Relaxed structures from a DFT study of an O vacancy near the interface of Al2O3 on Al0.25Ga0.75N(0001)

They can include metastable forms and reference structures, such as a clean host or a free molecule. Learned potentials proposed many of the starting structures, and made any amorphous part.

A periodic cell (Al142Ga112H8N150O157, charge +2), relaxed in HSE06:
569
Lattice="11.037 11.47 0 -11.92 11.47 0 -0.3357 -0.4538 23.5157" pbc="T T T"
N -8.431 12.351 0.033
N 3.045 12.357 0.016
N 5.132 14.652 0.044
N 2.523 4 0.129
N -0.533 4.797 0.124
N -3.642 5.499 0.071
N 0.797 10.092 0.064
N -6.353 14.647 0.052
N 2.085 15.468 0.126
N -0.973 16.256 0.137
N -4.086 16.959 0.082
N 0.357 21.557 0.082
N 0.355 1.684 0.207
N 4.705 6.293 0.21
N -4.564 8.595 0.19
N 6.915 8.593 0.191
N -0.09 13.151 0.208
N -3.202 13.866 0.168
N 8.277 13.874 0.163
N 4.264 17.761 0.208
N 1.729 7.083 0.284
N -1.443 7.846 0.328
N -7.534 9.329 0.262
N 3.942 9.33 0.252
N -2.37 10.922 0.331
N 9.113 10.921 0.339
N -5.39 11.633 0.327
N 6.09 11.635 0.32
N 1.289 18.549 0.295
N -1.888 19.315 0.328
Al -6.75 12.925 0.74
Al 4.728 12.931 0.726
Ga 1.737 13.647 0.725
Ga -9.74 13.651 0.731
Ga -4.579 15.182 0.7
Ga 6.902 15.194 0.692
Ga -1.006 3.009 0.756
Ga 1.216 5.258 0.811
Ga -1.914 6.003 0.811
Ga -4.945 6.766 0.782
Al 3.479 7.577 0.85
Ga -8.911 10.621 0.773
Ga 2.56 10.625 0.758
Ga -0.527 11.337 0.808
Ga -1.448 14.468 0.765
Ga -7.609 15.937 0.773
Ga 3.877 15.935 0.77
Ga 0.779 16.721 0.814
Ga -2.353 17.469 0.815
Ga -5.39 18.236 0.786
Ga -0.966 22.815 0.815
Ga 0.35 8.354 0.852
Ga -2.817 9.093 0.9
Ga 8.66 9.093 0.904
Al -5.816 9.835 0.868
Al 5.658 9.839 0.86
Al -3.643 12.184 0.888
Al 7.836 12.192 0.884
Al 3.043 19.043 0.852
Ga -0.094 19.817 0.861
N -0.966 2.973 2.708
N 4.31 4.492 2.732
N -4.961 6.801 2.738
N 6.518 6.799 2.743
N 3.393 7.562 2.737
N 5.653 9.893 2.747
N -8.928 10.669 2.729
N 2.546 10.669 2.72
N -6.752 12.865 2.681
N 4.725 12.866 2.672
N -9.769 13.641 2.705
N 1.709 13.637 2.7
N -1.41 14.438 2.718
N -4.529 15.197 2.698
N 6.951 15.2 2.69
N 3.872 15.961 2.728
N 2.956 19.032 2.738
N 1.235 5.304 2.763
N -1.872 6.015 2.765
N 0.388 8.307 2.794
N -2.759 9.09 2.817
N 8.72 9.091 2.823
N -5.823 9.891 2.754
N -0.535 11.368 2.751
N 10.946 11.375 2.755
N -3.684 12.15 2.765
N 7.795 12.156 2.761
N 0.794 16.77 2.767
N -2.313 17.484 2.773
N -0.055 19.777 2.801
Ga 2.544 3.979 3.345
Ga -7.611 9.366 3.349
Ga 3.862 9.368 3.344
Al -5.422 11.652 3.341
Al 6.055 11.656 3.332
Al -8.481 12.403 3.339
Al 2.999 12.4 3.333
Ga -0.076 13.161 3.348
Ga -3.193 13.941 3.35
Ga 8.29 13.951 3.348
Ga -6.29 14.664 3.322
Ga 5.194 14.664 3.317
Ga 2.11 15.441 3.338
Ga 0.362 1.704 3.353
Ga -0.534 4.751 3.379
Ga -3.651 5.505 3.356
Ga 4.744 6.285 3.351
Al 1.677 7.046 3.374
Ga -1.414 7.807 3.38
Ga -4.529 8.578 3.405
Ga 6.944 8.582 3.399
Ga 0.805 10.114 3.394
Ga -2.319 10.887 3.391
Ga 9.16 10.896 3.385
Ga -0.974 16.215 3.379
Ga -4.094 16.973 3.358
Ga 4.31 17.753 3.35
Al 1.242 18.515 3.367
Ga -1.857 19.277 3.383
Ga 0.366 21.591 3.391
N -5.401 11.649 5.244
N 6.078 11.65 5.235
N 0.315 1.728 5.311
N -2.694 2.482 5.308
N 2.545 3.98 5.3
N -0.55 4.71 5.34
N -3.666 5.546 5.311
N -6.682 6.313 5.31
N 4.793 6.315 5.312
N 1.666 7.036 5.275
N -1.444 7.839 5.333
N -7.637 9.388 5.301
N 3.838 9.387 5.298
N -10.648 10.134 5.336
N 0.825 10.125 5.341
N -2.306 10.838 5.346
N 9.174 10.848 5.339
N -8.514 12.371 5.257
N 2.965 12.366 5.253
N -0.124 13.184 5.306
N -3.142 13.942 5.311
N -6.279 14.685 5.283
N 5.206 14.683 5.277
N 2.111 15.439 5.291
N -4.107 17.015 5.324
N 1.233 18.508 5.264
N -1.883 19.309 5.347
N -4.49 8.563 5.357
N 6.984 8.565 5.352
N -0.991 16.175 5.353
Ga -0.084 -0.073 5.944
Ga 2.099 2.197 5.94
Al -0.974 2.963 5.939
Ga -4.062 3.737 5.91
Ga 4.318 4.509 5.889
Ga 1.222 5.255 5.945
Ga -1.873 6.028 5.917
Al -4.945 6.806 5.905
Al 6.524 6.812 5.895
Ga -8.04 7.583 5.909
Ga 3.426 7.583 5.911
Ga 0.346 8.326 5.93
Al -2.743 9.084 5.927
Al 8.726 9.099 5.904
Ga -5.844 9.868 5.911
Ga 5.627 9.875 5.903
Al -8.921 10.636 5.917
Al 2.55 10.631 5.917
Ga -3.636 12.143 5.919
Ga 7.841 12.161 5.908
Ga -6.744 12.899 5.898
Ga 4.735 12.901 5.893
Ga 1.658 13.659 5.936
Al -1.416 14.41 5.918
Ga -4.509 15.195 5.901
Ga 3.885 15.975 5.883
Ga 0.803 16.725 5.916
Ga -2.314 17.495 5.912
Ga -0.075 19.805 5.906
Ga -0.53 11.382 5.955
N 4.277 4.501 7.836
N -4.941 6.808 7.795
N 6.532 6.816 7.792
N -2.723 9.099 7.826
N 8.742 9.122 7.806
N -8.9 10.614 7.821
N 2.569 10.607 7.821
N 4.724 12.917 7.848
N -1.417 14.349 7.829
N 3.84 15.965 7.828
N -0.044 -0.042 7.905
N 2.068 2.234 7.921
N -0.975 2.911 7.852
N -4.037 3.706 7.864
N 1.256 5.228 7.925
N -1.856 6.014 7.86
N -8.038 7.624 7.866
N 3.437 7.623 7.87
N 0.351 8.314 7.881
N -5.889 9.878 7.862
N 5.586 9.882 7.856
N -0.498 11.411 7.916
N -3.635 12.174 7.882
N 7.84 12.19 7.869
N -6.755 12.918 7.854
N 1.621 13.698 7.922
N -4.482 15.167 7.865
N 0.844 16.699 7.894
N -2.289 17.481 7.901
N -0.062 19.798 7.858
Al -2.726 2.46 8.448
Ga -6.711 6.298 8.405
Ga 4.755 6.302 8.412
Ga -4.513 8.617 8.432
Ga 6.952 8.63 8.419
Al -3.169 13.912 8.442
Ga -6.297 14.702 8.436
Ga 5.196 14.706 8.432
Ga -0.946 16.137 8.389
Ga -4.113 16.983 8.406
Ga -1.837 19.328 8.395
Al 0.339 1.703 8.527
Al 2.576 3.975 8.476
Ga -0.567 4.723 8.499
Ga -3.632 5.526 8.46
Ga 1.679 7.053 8.499
Ga -1.418 7.794 8.499
Al -7.615 9.381 8.463
Al 3.857 9.381 8.46
Ga -10.652 10.111 8.517
Ga 0.811 10.089 8.526
Ga -2.283 10.882 8.494
Ga 9.202 10.921 8.459
Ga -5.417 11.66 8.498
Ga 6.064 11.668 8.493
Ga -8.519 12.398 8.506
Ga 2.964 12.388 8.495
Al -0.103 13.143 8.53
Al 2.15 15.436 8.467
Ga 1.254 18.522 8.49
N -2.696 2.478 10.333
N -6.706 6.277 10.327
N 4.8 6.285 10.341
N -3.14 13.947 10.329
N 2.664 3.988 10.39
N -3.662 5.538 10.411
N -1.412 7.762 10.448
N -4.538 8.696 10.368
N 6.939 8.705 10.369
N -7.624 9.415 10.363
N 3.859 9.414 10.361
N -2.267 10.886 10.446
N 9.232 10.912 10.4
N -6.302 14.748 10.379
N 5.17 14.739 10.372
N 2.22 15.448 10.391
N -0.981 16.119 10.378
N -4.085 17.016 10.428
N -1.826 19.283 10.374
N 0.314 1.697 10.48
N -0.595 4.705 10.473
N 1.702 7.029 10.477
N 0.852 10.042 10.493
N -10.619 10.052 10.491
N -5.458 11.677 10.465
N 6.031 11.675 10.462
N -8.547 12.368 10.481
N 2.94 12.357 10.468
N -0.133 13.147 10.49
N 1.255 18.49 10.476
Ga -2.27 17.475 10.576
Ga -4.066 3.72 10.914
Ga 1.239 5.203 10.89
Ga -4.969 6.864 10.949
Ga 8.752 9.145 10.904
Ga -4.506 15.173 10.915
Ga 0.822 16.664 10.897
Al -1.016 2.942 11.034
Al 4.391 4.566 10.985
Ga 6.52 6.892 10.962
Ga -7.97 7.598 10.963
Ga 3.497 7.597 10.955
Ga -2.731 9.103 10.994
Al -5.88 9.903 10.981
Al 5.584 9.921 10.992
Ga -3.639 12.155 11.048
Ga 7.852 12.172 11.041
Ga -6.794 12.986 11.027
Ga 4.694 12.984 11.019
Ga 1.657 13.686 11.034
Al -1.463 14.383 11.024
Al 3.955 16.031 10.978
Ga 2.092 2.24 11.064
Ga 0.343 8.254 11.14
Al -8.915 10.609 11.111
Al 2.552 10.6 11.097
Ga -11.965 11.316 11.142
Ga -0.07 19.739 11.12
Ga -1.936 6.013 11.166
Ga -0.501 11.274 11.174
H -3.616 12.243 12.587
H 7.917 12.177 12.582
O 1.171 4.993 12.722
O -4.887 7.327 12.719
O -6.14 9.888 12.722
O 5.309 9.895 12.74
O 6.899 14.828 12.746
O 4.276 16.22 12.748
O 0.578 16.441 12.725
O -2.848 20.562 12.728
O 6.674 7.334 12.759
O -7.612 7.473 12.768
O 3.885 7.459 12.761
O -2.421 8.95 12.817
O -7.182 13.508 12.846
O 4.32 13.47 12.848
O -4.572 14.918 12.764
O -7.179 16.238 12.753
O -1.071 2.976 12.86
O -8.882 10.785 12.915
O 2.577 10.787 12.891
O -1.538 14.45 12.859
O 1.872 2.426 12.987
O -2.474 6.108 13
O 0.236 7.872 13.043
O -0.255 10.717 12.981
O 1.46 13.882 12.968
O -0.266 19.349 13.025
O -0.654 22.245 12.964
Al -3.33 7.633 13.549
Al -6.239 14.863 13.628
Al 0.085 14.935 13.617
Al 5.257 14.852 13.622
Al -3.902 19.505 13.599
Al -2.713 2.84 13.744
Al 0.505 3.567 13.666
Al -6.158 8.271 13.689
Al 5.231 8.307 13.716
Al 3.976 6.021 13.803
Al 0.831 6.371 13.785
Al -7.304 10.704 13.821
Al -3.183 14.335 13.772
Al 3.525 17.502 13.79
Al 0.298 17.827 13.803
Al -1.304 20.756 13.839
Al -0.916 9.177 13.94
Al 4.134 10.765 13.856
Al -8.601 13.638 13.985
Al 2.909 13.615 13.971
Al 1.133 11.136 14.166
Al -10.327 11.178 14.21
O -0.368 5.345 14.587
O 8.254 12.736 14.627
O -3.231 12.76 14.625
O 1.914 17.628 14.617
O -2.646 18.854 14.591
O 2.405 6.18 14.658
O -4.521 8.545 14.744
O -0.952 16.928 14.669
Al -2.151 5.702 14.788
O 6.869 8.692 14.828
O 5.135 11.846 14.843
O -6.403 11.858 14.809
O 3.71 14.984 14.84
O -6.4 6.761 14.914
O 5.108 6.801 14.887
O -7.236 9.288 14.863
O 4.17 9.314 14.872
O -7.785 15.015 14.853
O -2.452 3.948 15.046
O -1.883 7.604 14.98
O 2.697 12.128 14.967
O -8.852 12.176 15.005
O 0.013 12.296 15.022
O 0.413 0.768 15.094
O 0.738 9.655 15.123
O 9.46 10.13 15.099
O -2.004 10.197 15.101
O -5.254 14.348 15.074
O 6.254 14.381 15.084
O -2.982 15.465 15.07
O 0.253 21.107 15.117
Al -1.742 11.914 15.23
Al -2.717 17.201 15.17
Al 9.704 11.888 15.295
O 0.828 3.333 15.398
Al -4.887 12.519 15.42
O 0.377 14.849 15.359
O -3.965 5.849 15.506
Al 6.613 12.576 15.456
Al -3.469 9.524 15.823
O -4.503 17.262 15.754
Al 7.994 9.587 15.928
Al -4.98 7.228 16.002
Al 6.46 7.245 16.029
Al -3.976 4.146 16.177
Al -0.138 4.73 16.322
Al -4.531 15.523 16.27
Al -0.509 16.214 16.313
Al 2.329 6.349 16.432
O -4.219 10.991 16.381
Al -7.419 12.214 16.359
Al 4.085 12.224 16.367
Al 1.918 17.825 16.395
O 7.328 11.07 16.475
Al 0.113 13.404 16.541
Al 0.536 1.919 16.57
Al -7.459 9.027 16.556
Al 3.996 9.039 16.575
Al -7.62 15.31 16.609
Al 3.911 15.329 16.583
O -8.987 8.108 16.709
O 2.491 8.098 16.742
O -1.595 12.76 16.745
O -1.184 1.258 16.816
O -1.749 5.69 16.805
Al 0.971 9.117 16.773
Al 0.507 20.555 16.776
O 0.716 6.131 16.867
Al -1.839 7.469 16.906
O -2.202 17.235 16.929
O 0.305 17.624 16.874
O -3.501 8.162 16.968
O -5.767 12.786 17.023
O 5.708 12.824 17.049
O -3.922 19.637 16.971
O -8.12 13.713 17.149
O 3.367 13.734 17.13
O -6.183 7.939 17.216
O 5.289 7.953 17.232
O 5.486 15.892 17.226
O 3.252 5.12 17.293
O -0.687 8.782 17.295
O -7.542 10.655 17.3
O 3.958 10.667 17.311
O -6.047 15.779 17.304
O 2.819 16.585 17.267
Al -2.352 18.944 17.319
O -1.167 20.236 17.382
O -0.22 3.404 17.548
O -0.641 14.894 17.535
O -2.996 3.711 17.662
O -3.42 15.148 17.68
Al -4.754 11.732 17.913
Al -2.298 13.824 17.938
Al -1.87 2.404 17.962
Al 6.714 11.81 17.981
O -10.419 12.799 18.01
O 1.052 12.796 17.981
O -9.966 9.793 18.361
O 1.556 9.812 18.356
Al -2.408 5.254 18.556
O -3.423 12.55 18.619
O 8.033 12.62 18.702
Al -2.87 16.619 18.658
Al -8.668 13.7 18.833
Al 2.842 13.713 18.822
O -1.763 7.119 18.852
Al -6.423 7.583 18.941
Al 5.053 7.586 18.967
Al -1.209 9.208 18.974
O -2.257 18.535 19.048
O -5.58 10.699 19.081
O 5.902 10.722 19.106
Al -10.373 11.398 19.118
Al 1.07 11.391 19.096
Al -6.075 15.985 19.117
Al 5.444 16.02 19.05
Al -1.585 20.796 19.086
O 2.095 3.598 19.212
O -7.755 8.733 19.249
O -2.805 10.014 19.218
O 8.691 10.035 19.216
Al -7.393 10.567 19.223
Al 4.078 10.576 19.228
O -0.642 10.923 19.181
O 1.663 15.06 19.206
Al 2.479 16.688 19.246
O -1.064 22.47 19.249
Al 0.27 3.386 19.34
Al 2.905 5.228 19.257
O 4.634 5.918 19.311
O 3.73 8.739 19.261
Al -0.158 14.816 19.335
O 4.194 17.389 19.292
O 1.673 6.571 19.354
O 1.229 18.027 19.372
O -0.935 2.101 19.499
O -0.841 4.856 19.48
Al 1.929 8.374 19.524
O -8.535 11.982 19.472
O 2.946 12.002 19.466
O -1.368 13.525 19.464
O 4.346 14.664 19.527
O -1.269 16.291 19.517
Al 1.498 19.832 19.538
O -3.958 5.124 19.574
Al -2.085 11.85 19.57
Al 9.396 11.921 19.603
O -7.167 14.635 19.574
O -4.421 16.542 19.61
Al -0.197 6.579 19.691
Al -4.378 9.599 19.731
Al 7.11 9.623 19.741
O -5.003 8.014 19.809
O 6.495 8.028 19.798
Al -0.616 18.02 19.763
O 0.107 8.43 19.951
O -0.321 19.888 19.981
O -10.323 11.103 21.04
O 1.133 11.127 21.015
O 0.536 3.545 21.221
O 3.027 5.04 21.181
O -7.497 10.524 21.194
O 3.971 10.532 21.188
O -5.217 13.479 21.239
O 6.262 13.471 21.229
O 0.103 14.978 21.223
O 2.595 16.504 21.174
O 2.037 8.591 21.342
O -2.646 11.997 21.291
O 8.838 12.005 21.317
O -9.428 8.575 21.357
O -8.544 13.658 21.447
O 2.96 13.673 21.426
Al 4.778 14.327 21.429
O -6.153 16.142 21.428
O 5.34 16.151 21.421
O -2.556 3.773 21.482
Al -3.9 5.049 21.517
O -0.681 6.287 21.454
O -4.256 9.673 21.499
O 7.238 9.67 21.505
Al -6.718 14.309 21.453
O -2.991 15.229 21.49
O -1.105 17.735 21.499
O -3.474 6.845 21.607
O -6.668 7.554 21.599
O 4.814 7.558 21.588
O -1.466 9.197 21.625
Al 0.464 9.522 21.63
Al -8.741 11.834 21.577
Al 2.729 11.846 21.552
Al -4.352 16.497 21.556
O -3.921 18.298 21.615
O -1.903 20.668 21.61
Al -0.899 4.469 21.728
Al -1.328 15.908 21.744
Al 0.051 20.983 21.668
Al 2.224 3.555 21.763
Al -4.867 7.99 21.761
Al 6.616 7.988 21.762
Al -3.602 13.502 21.79
Al 7.874 13.52 21.788
Al 1.795 15.02 21.761
Al 4.449 5.813 21.86
Al -7.809 8.919 21.915
Al 3.657 8.923 21.902
Al 4.015 17.279 21.858
Al -1.863 7.46 22.018
Al -2.744 10.392 22.028
Al 8.744 10.397 22.04
Al -2.308 18.92 22.015
H 0.012 1.21 22.704
H -0.434 12.678 22.705
H 1.363 6.651 22.781
H -5.697 11.159 22.819
H 5.783 11.164 22.812
H 0.924 18.116 22.792
